Relaxed structures from a DFT study of PH3 adsorbed on TiN(111), with a full layer of O in the places of the next N, and H on one O in three

They can include metastable forms and reference structures, such as a clean host or a free molecule. Learned potentials proposed many of the starting structures, and made any amorphous part.

A slab (H7N36O24PTi48), relaxed in r2SCAN+rVV10 with the first 48 atoms held:
116
Lattice="10.3475 0 0 -5.1737 8.9612 0 0 0 27" pbc="T T F"
O 1.725 0 5
O 6.898 0 5
O -0.862 1.494 5
O 4.311 1.494 5
O 1.725 2.987 5
O 6.898 2.987 5
O -0.862 4.481 5
O 4.311 4.481 5
O -3.449 5.974 5
O 1.725 5.974 5
O -0.862 7.468 5
O 4.311 7.468 5
Ti 3.449 0 5.95
Ti 8.623 0 5.95
Ti 0.862 1.494 5.95
Ti 6.036 1.494 5.95
Ti -1.725 2.987 5.95
Ti 3.449 2.987 5.95
Ti 0.862 4.481 5.95
Ti 6.036 4.481 5.95
Ti -1.725 5.974 5.95
Ti 3.449 5.974 5.95
Ti -4.311 7.468 5.95
Ti 0.862 7.468 5.95
N 0 0 7.17
N 5.174 0 7.17
N 2.587 1.494 7.17
N 7.761 1.494 7.17
N 0 2.987 7.17
N 5.174 2.987 7.17
N -2.587 4.481 7.17
N 2.587 4.481 7.17
N 0 5.974 7.17
N 5.174 5.974 7.17
N -2.587 7.468 7.17
N 2.587 7.468 7.17
Ti 1.725 0 8.389
Ti 6.898 0 8.389
Ti -0.862 1.494 8.389
Ti 4.311 1.494 8.389
Ti 1.725 2.987 8.389
Ti 6.898 2.987 8.389
Ti -0.862 4.481 8.389
Ti 4.311 4.481 8.389
Ti -3.449 5.974 8.389
Ti 1.725 5.974 8.389
Ti -0.862 7.468 8.389
Ti 4.311 7.468 8.389
N 0.86 1.498 9.615
N 6.034 1.497 9.616
N -1.721 2.988 9.616
N 3.453 2.987 9.616
N 0.86 4.477 9.613
N 6.034 4.477 9.614
N -1.726 5.978 9.616
N 3.447 5.978 9.616
N -4.307 7.468 9.616
N 0.867 7.468 9.616
N -1.726 8.958 9.613
N 3.447 8.958 9.614
Ti 0 0 10.839
Ti 2.584 1.492 10.837
Ti 7.759 1.492 10.839
Ti 2.585 4.479 10.838
Ti 7.759 4.479 10.839
Ti -0.001 5.974 10.839
Ti 5.173 5.974 10.839
Ti 0 8.958 10.837
Ti 0.001 2.989 10.857
Ti 5.176 2.989 10.857
Ti -2.585 7.471 10.857
Ti 2.589 7.469 10.857
N -0.857 1.502 12.069
N 4.316 1.5 12.064
N 1.71 2.987 12.069
N 6.885 2.988 12.07
N -0.855 4.47 12.069
N 4.32 4.472 12.068
N -3.446 5.98 12.07
N 1.73 5.983 12.069
N -0.875 7.468 12.069
N 4.298 7.468 12.07
N -3.443 8.95 12.069
N 1.731 8.951 12.07
Ti 3.375 2.991 13.241
Ti 8.542 2.987 13.249
Ti -1.682 5.905 13.248
Ti 5.955 7.469 13.248
Ti 3.491 0.071 13.254
Ti 8.666 0.072 13.258
Ti 0.906 1.425 13.25
Ti 6.077 1.43 13.254
Ti 6.076 4.548 13.27
Ti 0.905 4.552 13.258
Ti 3.49 5.903 13.251
Ti 0.781 7.471 13.25
O 5.17 0 14.275
O 2.591 1.492 14.278
O 7.76 1.49 14.272
O -2.586 4.479 14.272
O 2.585 4.476 14.273
O -0.001 5.971 14.273
O 5.172 5.973 14.273
O 5.173 8.96 14.274
O -0.002 2.985 14.384
O 5.171 2.984 14.367
O -2.589 7.464 14.384
O 2.586 7.465 14.383
H 5.055 2.902 15.334
H -0.023 2.985 15.346
H -2.607 7.439 15.346
H 2.586 7.458 15.346
H 3.738 0.502 16.858
P 3.843 1.891 17.098
H 2.45 2.125 17.145
H 3.995 1.765 18.503

A slab (H7N36O24PTi48), relaxed in r2SCAN+rVV10 with the first 48 atoms held:
116
Lattice="10.3475 0 0 -5.1737 8.9612 0 0 0 27" pbc="T T F"
O 1.725 0 5
O 6.898 0 5
O -0.862 1.494 5
O 4.311 1.494 5
O 1.725 2.987 5
O 6.898 2.987 5
O -0.862 4.481 5
O 4.311 4.481 5
O -3.449 5.974 5
O 1.725 5.974 5
O -0.862 7.468 5
O 4.311 7.468 5
Ti 3.449 0 5.95
Ti 8.623 0 5.95
Ti 0.862 1.494 5.95
Ti 6.036 1.494 5.95
Ti -1.725 2.987 5.95
Ti 3.449 2.987 5.95
Ti 0.862 4.481 5.95
Ti 6.036 4.481 5.95
Ti -1.725 5.974 5.95
Ti 3.449 5.974 5.95
Ti -4.311 7.468 5.95
Ti 0.862 7.468 5.95
N 0 0 7.17
N 5.174 0 7.17
N 2.587 1.494 7.17
N 7.761 1.494 7.17
N 0 2.987 7.17
N 5.174 2.987 7.17
N -2.587 4.481 7.17
N 2.587 4.481 7.17
N 0 5.974 7.17
N 5.174 5.974 7.17
N -2.587 7.468 7.17
N 2.587 7.468 7.17
Ti 1.725 0 8.389
Ti 6.898 0 8.389
Ti -0.862 1.494 8.389
Ti 4.311 1.494 8.389
Ti 1.725 2.987 8.389
Ti 6.898 2.987 8.389
Ti -0.862 4.481 8.389
Ti 4.311 4.481 8.389
Ti -3.449 5.974 8.389
Ti 1.725 5.974 8.389
Ti -0.862 7.468 8.389
Ti 4.311 7.468 8.389
N 0.86 1.498 9.615
N 6.034 1.497 9.616
N -1.721 2.988 9.616
N 3.453 2.988 9.615
N 0.86 4.477 9.613
N 6.034 4.477 9.613
N -1.726 5.978 9.616
N 3.448 5.978 9.616
N -4.307 7.468 9.616
N 0.867 7.468 9.616
N -1.727 8.958 9.614
N 3.447 8.958 9.614
Ti 0 -0.001 10.838
Ti 2.584 1.494 10.837
Ti 7.759 1.493 10.838
Ti 2.584 4.481 10.837
Ti 7.759 4.48 10.839
Ti 0 5.973 10.839
Ti 5.173 5.975 10.838
Ti -0.001 8.96 10.839
Ti 0.001 2.989 10.857
Ti 5.176 2.989 10.857
Ti -2.585 7.47 10.857
Ti 2.589 7.468 10.857
N -0.857 1.502 12.068
N 4.318 1.499 12.066
N 1.71 2.987 12.068
N 6.885 2.986 12.07
N -0.855 4.47 12.07
N 4.319 4.472 12.066
N -3.445 5.982 12.07
N 1.729 5.982 12.069
N -0.876 7.468 12.07
N 4.299 7.468 12.07
N -3.443 8.95 12.07
N 1.73 8.952 12.071
Ti 3.376 2.985 13.237
Ti 8.541 2.988 13.247
Ti 3.491 5.904 13.249
Ti 0.781 7.468 13.249
Ti 3.49 0.073 13.258
Ti 8.666 0.071 13.255
Ti 0.905 1.423 13.251
Ti 6.077 1.427 13.262
Ti 6.077 4.546 13.262
Ti 0.906 4.55 13.258
Ti -1.682 5.904 13.25
Ti 5.954 7.465 13.251
O 2.586 1.494 14.273
O 7.763 1.489 14.272
O -2.587 4.479 14.271
O 2.59 4.476 14.278
O 0 5.97 14.273
O 5.169 5.968 14.276
O -0.003 8.957 14.273
O 5.173 8.959 14.273
O -0.004 2.983 14.385
O 5.173 2.985 14.366
O -2.588 7.465 14.384
O 2.584 7.467 14.384
H -0.035 2.971 15.346
H 5.045 3.042 15.333
H -2.587 7.458 15.346
H 2.572 7.487 15.346
H 2.319 3.292 16.967
H 3.331 5.119 17.042
P 3.65 3.745 17.105
H 3.654 3.682 18.522

A slab (H7N36O24PTi48), relaxed in r2SCAN+rVV10 with the first 48 atoms held:
116
Lattice="10.3475 0 0 -5.1737 8.9612 0 0 0 27" pbc="T T F"
O 1.725 0 5
O 6.898 0 5
O -0.862 1.494 5
O 4.311 1.494 5
O 1.725 2.987 5
O 6.898 2.987 5
O -0.862 4.481 5
O 4.311 4.481 5
O -3.449 5.974 5
O 1.725 5.974 5
O -0.862 7.468 5
O 4.311 7.468 5
Ti 3.449 0 5.95
Ti 8.623 0 5.95
Ti 0.862 1.494 5.95
Ti 6.036 1.494 5.95
Ti -1.725 2.987 5.95
Ti 3.449 2.987 5.95
Ti 0.862 4.481 5.95
Ti 6.036 4.481 5.95
Ti -1.725 5.974 5.95
Ti 3.449 5.974 5.95
Ti -4.311 7.468 5.95
Ti 0.862 7.468 5.95
N 0 0 7.17
N 5.174 0 7.17
N 2.587 1.494 7.17
N 7.761 1.494 7.17
N 0 2.987 7.17
N 5.174 2.987 7.17
N -2.587 4.481 7.17
N 2.587 4.481 7.17
N 0 5.974 7.17
N 5.174 5.974 7.17
N -2.587 7.468 7.17
N 2.587 7.468 7.17
Ti 1.725 0 8.389
Ti 6.898 0 8.389
Ti -0.862 1.494 8.389
Ti 4.311 1.494 8.389
Ti 1.725 2.987 8.389
Ti 6.898 2.987 8.389
Ti -0.862 4.481 8.389
Ti 4.311 4.481 8.389
Ti -3.449 5.974 8.389
Ti 1.725 5.974 8.389
Ti -0.862 7.468 8.389
Ti 4.311 7.468 8.389
N 0.861 1.497 9.616
N 6.034 1.497 9.616
N -1.72 2.987 9.616
N 3.453 2.987 9.616
N 0.86 4.477 9.614
N 6.034 4.477 9.613
N -1.726 5.978 9.616
N 3.447 5.978 9.615
N -4.307 7.468 9.615
N 0.866 7.468 9.616
N -1.727 8.958 9.614
N 3.447 8.958 9.613
Ti 5.173 -0.001 10.839
Ti 2.586 1.493 10.839
Ti 7.76 1.493 10.839
Ti 2.587 4.48 10.839
Ti 7.761 4.478 10.837
Ti -0.002 5.973 10.839
Ti 5.171 5.973 10.836
Ti 5.172 8.959 10.838
Ti 0.002 2.989 10.857
Ti 5.176 2.99 10.857
Ti -2.585 7.47 10.857
Ti 2.588 7.47 10.857
N -0.857 1.502 12.069
N 4.315 1.5 12.07
N 1.712 2.988 12.07
N 6.886 2.987 12.069
N -0.856 4.47 12.07
N 4.318 4.47 12.069
N -3.444 5.98 12.064
N 1.73 5.982 12.069
N -0.876 7.469 12.07
N 4.297 7.468 12.069
N -3.441 8.952 12.068
N 1.732 8.95 12.069
Ti 6.078 1.424 13.249
Ti 3.368 2.988 13.249
Ti 0.781 7.468 13.249
Ti 5.962 7.472 13.241
Ti 3.49 0.068 13.27
Ti 8.666 0.072 13.258
Ti 0.903 1.422 13.251
Ti 8.541 2.99 13.25
Ti 0.905 4.552 13.258
Ti 6.077 4.551 13.253
Ti -1.683 5.91 13.253
Ti 3.493 5.905 13.25
O 2.585 1.493 14.273
O 7.76 1.491 14.273
O 2.587 4.479 14.273
O 7.757 4.48 14.275
O 0 5.97 14.272
O 5.178 5.972 14.279
O 0.001 8.96 14.272
O 5.172 8.956 14.273
O -0.001 2.984 14.383
O 5.171 2.983 14.384
O -2.59 7.465 14.367
O 2.585 7.465 14.384
H 0 2.977 15.346
H 5.154 2.96 15.346
H -2.702 7.38 15.334
H 2.566 7.465 15.346
H 6.405 4.947 16.831
P 6.476 6.332 17.1
H 5.079 6.529 17.176
H 6.657 6.181 18.499

A slab (H7N36O24PTi48), relaxed in rev-vdW-DF2 with the first 48 atoms held:
116
Lattice="10.362 0 0 -5.181 8.9737 0 0 0 27.0378" pbc="T T F"
O 1.727 0 5.007
O 6.908 0 5.007
O -0.863 1.496 5.007
O 4.317 1.496 5.007
O 1.727 2.991 5.007
O 6.908 2.991 5.007
O -0.863 4.487 5.007
O 4.317 4.487 5.007
O -3.454 5.982 5.007
O 1.727 5.982 5.007
O -0.863 7.479 5.007
O 4.317 7.479 5.007
Ti 3.454 0 5.958
Ti 8.635 0 5.958
Ti 0.863 1.496 5.958
Ti 6.045 1.496 5.958
Ti -1.727 2.991 5.958
Ti 3.454 2.991 5.958
Ti 0.863 4.487 5.958
Ti 6.045 4.487 5.958
Ti -1.727 5.982 5.958
Ti 3.454 5.982 5.958
Ti -4.317 7.479 5.958
Ti 0.863 7.479 5.958
N 0 0 7.18
N 5.181 0 7.18
N 2.591 1.496 7.18
N 7.772 1.496 7.18
N 0 2.991 7.18
N 5.181 2.991 7.18
N -2.591 4.487 7.18
N 2.591 4.487 7.18
N 0 5.982 7.18
N 5.181 5.982 7.18
N -2.591 7.479 7.18
N 2.591 7.479 7.18
Ti 1.727 0 8.401
Ti 6.908 0 8.401
Ti -0.863 1.496 8.401
Ti 4.317 1.496 8.401
Ti 1.727 2.991 8.401
Ti 6.908 2.991 8.401
Ti -0.863 4.487 8.401
Ti 4.317 4.487 8.401
Ti -3.454 5.982 8.401
Ti 1.727 5.982 8.401
Ti -0.863 7.479 8.401
Ti 4.317 7.479 8.401
N 0.861 1.5 9.629
N 6.043 1.5 9.629
N -1.723 2.992 9.629
N 3.458 2.992 9.629
N 0.861 4.484 9.627
N 6.042 4.484 9.627
N -1.729 5.987 9.63
N 3.453 5.987 9.629
N -4.313 7.479 9.63
N 0.868 7.479 9.629
N -1.729 8.97 9.627
N 3.452 8.97 9.627
Ti 0.001 0 10.854
Ti 2.588 1.495 10.851
Ti 7.77 1.495 10.853
Ti 0.001 2.994 10.872
Ti 5.183 2.994 10.871
Ti -2.591 4.487 10.854
Ti 2.589 4.486 10.852
Ti -0.001 5.983 10.853
Ti 5.18 5.983 10.854
Ti -2.589 7.481 10.872
Ti 2.593 7.48 10.872
Ti 0 8.972 10.852
N -0.858 1.504 12.083
N 4.323 1.502 12.078
N 1.712 2.992 12.083
N 6.895 2.993 12.085
N -0.856 4.476 12.084
N 4.326 4.478 12.082
N -3.45 5.989 12.085
N 1.732 5.992 12.083
N -0.876 7.478 12.084
N 4.305 7.479 12.085
N -3.448 8.963 12.084
N 1.734 8.963 12.085
Ti 3.495 0.071 13.27
Ti 8.677 0.071 13.274
Ti 0.907 1.428 13.268
Ti 6.085 1.432 13.27
Ti 3.381 2.995 13.256
Ti 8.554 2.991 13.266
Ti 0.906 4.558 13.275
Ti 6.084 4.554 13.287
Ti -1.686 5.914 13.266
Ti 3.494 5.912 13.268
Ti 0.782 7.482 13.268
Ti 5.964 7.479 13.266
O 5.177 0 14.301
O 2.595 1.494 14.304
O 7.771 1.492 14.298
O -2.589 4.486 14.299
O 2.589 4.482 14.298
O -0.001 5.98 14.299
O 5.179 5.982 14.299
O -5.181 8.973 14.3
O -0.002 2.989 14.409
O 5.178 2.988 14.391
O -2.592 7.475 14.409
O 2.59 7.476 14.409
H 5.061 2.905 15.37
H -0.021 2.989 15.382
H -2.606 7.453 15.381
H 2.59 7.47 15.381
H 3.755 0.529 16.978
P 3.88 1.936 17.16
H 2.479 2.183 17.23
H 4.059 1.86 18.575

A slab (H7N36O24PTi48), relaxed in vdW-DF2 with the first 48 atoms held:
116
Lattice="10.6041 0 0 -5.3021 9.1834 0 0 0 27.6696" pbc="T T F"
O 1.768 0 5.124
O 7.069 0 5.124
O -0.883 1.531 5.124
O 4.418 1.531 5.124
O 1.768 3.061 5.124
O 7.069 3.061 5.124
O -0.883 4.592 5.124
O 4.418 4.592 5.124
O -3.535 6.122 5.124
O 1.768 6.122 5.124
O -0.883 7.653 5.124
O 4.418 7.653 5.124
Ti 3.534 0 6.098
Ti 8.837 0 6.098
Ti 0.883 1.531 6.098
Ti 6.186 1.531 6.098
Ti -1.768 3.061 6.098
Ti 3.534 3.061 6.098
Ti 0.883 4.592 6.098
Ti 6.186 4.592 6.098
Ti -1.768 6.122 6.098
Ti 3.534 6.122 6.098
Ti -4.418 7.653 6.098
Ti 0.883 7.653 6.098
N 0 0 7.348
N 5.302 0 7.348
N 2.651 1.531 7.348
N 7.953 1.531 7.348
N 0 3.061 7.348
N 5.302 3.061 7.348
N -2.651 4.592 7.348
N 2.651 4.592 7.348
N 0 6.122 7.348
N 5.302 6.122 7.348
N -2.651 7.653 7.348
N 2.651 7.653 7.348
Ti 1.768 0 8.597
Ti 7.069 0 8.597
Ti -0.883 1.531 8.597
Ti 4.418 1.531 8.597
Ti 1.768 3.061 8.597
Ti 7.069 3.061 8.597
Ti -0.883 4.592 8.597
Ti 4.418 4.592 8.597
Ti -3.535 6.122 8.597
Ti 1.768 6.122 8.597
Ti -0.883 7.653 8.597
Ti 4.418 7.653 8.597
N 0.881 1.536 9.852
N 6.184 1.535 9.852
N -1.763 3.062 9.853
N 3.539 3.062 9.852
N 0.881 4.588 9.85
N 6.183 4.588 9.851
N -1.769 6.127 9.853
N 3.533 6.127 9.852
N -4.414 7.654 9.853
N 0.889 7.654 9.852
N -1.77 9.179 9.85
N 3.532 9.179 9.851
Ti 0 0 11.098
Ti 2.648 1.53 11.095
Ti 7.951 1.529 11.098
Ti 0.001 3.065 11.132
Ti 5.304 3.065 11.131
Ti 2.65 4.59 11.096
Ti 7.952 4.591 11.099
Ti -0.001 6.122 11.098
Ti 5.301 6.122 11.099
Ti -2.649 7.657 11.132
Ti 2.654 7.656 11.132
Ti 0 9.182 11.097
N -0.879 1.538 12.365
N 4.423 1.536 12.36
N 1.755 3.062 12.364
N 7.058 3.063 12.367
N -0.878 4.583 12.366
N 4.426 4.585 12.364
N -3.531 6.128 12.367
N 1.772 6.13 12.365
N -0.894 7.653 12.366
N 4.407 7.654 12.367
N -3.529 9.175 12.365
N 1.773 9.175 12.367
Ti 3.582 0.083 13.581
Ti 8.886 0.084 13.587
Ti 0.935 1.452 13.58
Ti 6.233 1.457 13.582
Ti 3.449 3.066 13.568
Ti 8.744 3.062 13.579
Ti 0.933 4.676 13.588
Ti 6.233 4.671 13.599
Ti -1.719 6.043 13.579
Ti 3.582 6.042 13.58
Ti 0.79 7.658 13.58
Ti 6.093 7.654 13.579
O 0 0 14.608
O 5.298 0.001 14.61
O 2.655 1.53 14.611
O 7.953 1.528 14.607
O -2.65 4.591 14.608
O 2.649 4.588 14.607
O 0 6.121 14.608
O 5.3 6.122 14.608
O 0 3.06 14.723
O 5.3 3.06 14.708
O -2.652 7.652 14.723
O 2.65 7.652 14.723
H 5.216 2.998 15.682
H -0.014 3.057 15.694
H -2.659 7.64 15.694
H 2.65 7.646 15.693
H 3.781 0.544 17.351
P 3.919 1.939 17.573
H 2.525 2.201 17.614
H 4.061 1.825 18.985
